Relaxed structures from a DFT study of atomic O adsorbed on bare NiO(100)

They can include metastable forms and reference structures, such as a clean host or a free molecule. Learned potentials proposed many of the starting structures, and made any amorphous part.

A slab (Ni48O49, net moment 2 μB), relaxed in r2SCAN+rVV10 with the first 32 atoms held:
97
Lattice="11.7369 0 0 0 11.7369 0 0 0 21" pbc="T T F"
O 1.479 1.464 5
O 4.413 1.464 5
O 7.348 1.464 5
O 10.282 1.464 5
Ni 0.016 2.931 5.016
Ni 2.951 2.931 5.016
Ni 5.885 2.931 5.016
Ni 8.819 2.931 5.016
O 1.479 4.398 5
O 4.413 4.398 5
O 7.348 4.398 5
O 10.282 4.398 5
Ni 0.016 5.865 5.016
Ni 2.951 5.865 5.016
Ni 5.885 5.865 5.016
Ni 8.819 5.865 5.016
O 1.479 7.332 5
O 4.413 7.332 5
O 7.348 7.332 5
O 10.282 7.332 5
Ni 0.016 8.799 5.016
Ni 2.951 8.799 5.016
Ni 5.885 8.799 5.016
Ni 8.819 8.799 5.016
O 1.479 10.266 5
O 4.413 10.266 5
O 7.348 10.266 5
O 10.282 10.266 5
Ni 0.016 11.733 5.016
Ni 2.951 11.733 5.016
Ni 5.885 11.733 5.016
Ni 8.819 11.733 5.016
Ni 1.475 1.475 7.053
Ni 4.38 1.479 7.06
Ni 7.33 1.463 7.056
Ni 10.267 1.463 7.057
O 2.922 2.931 7.072
O 5.868 2.931 7.058
O 8.798 2.931 7.062
O 11.726 2.931 7.056
Ni 1.475 4.387 7.053
Ni 4.38 4.383 7.06
Ni 7.33 4.398 7.056
Ni 10.267 4.398 7.057
O 2.931 5.871 7.056
O 5.864 5.863 7.06
O 8.799 5.865 7.06
O 11.734 5.864 7.06
Ni 1.464 7.331 7.057
Ni 4.399 7.33 7.057
Ni 7.332 7.331 7.058
Ni 10.267 7.332 7.058
O 2.931 8.799 7.062
O 5.865 8.799 7.06
O 8.8 8.799 7.06
O 11.734 8.799 7.06
Ni 1.464 10.268 7.057
Ni 4.399 10.268 7.057
Ni 7.332 10.267 7.058
Ni 10.267 10.267 7.058
O 2.931 11.728 7.056
O 5.864 11.735 7.06
O 8.799 11.734 7.06
O 11.734 11.735 7.06
Ni 2.912 -0.001 9.095
Ni 11.718 -0.001 9.098
O 1.453 1.464 9.084
O 4.384 1.462 9.09
O 7.312 1.46 9.116
O 10.259 1.461 9.116
Ni 5.85 2.931 9.097
Ni 8.782 2.931 9.101
Ni 11.719 2.931 9.095
O 1.453 4.397 9.084
O 4.384 4.399 9.09
O 7.312 4.402 9.116
O 10.259 4.401 9.116
Ni 2.912 5.862 9.096
Ni 5.846 5.864 9.098
Ni 8.782 5.866 9.102
Ni 11.718 5.862 9.098
O 1.446 7.327 9.116
O 4.388 7.326 9.116
O 7.316 7.33 9.117
O 10.254 7.33 9.117
Ni 2.912 8.799 9.102
Ni 5.847 8.799 9.102
Ni 8.781 8.799 9.102
Ni 11.715 8.799 9.102
O 1.446 10.272 9.116
O 4.388 10.272 9.116
O 7.316 10.268 9.117
O 10.254 10.269 9.117
Ni 5.846 11.734 9.098
Ni 8.782 11.733 9.102
Ni 2.921 2.931 9.426
O 2.911 2.931 11.11
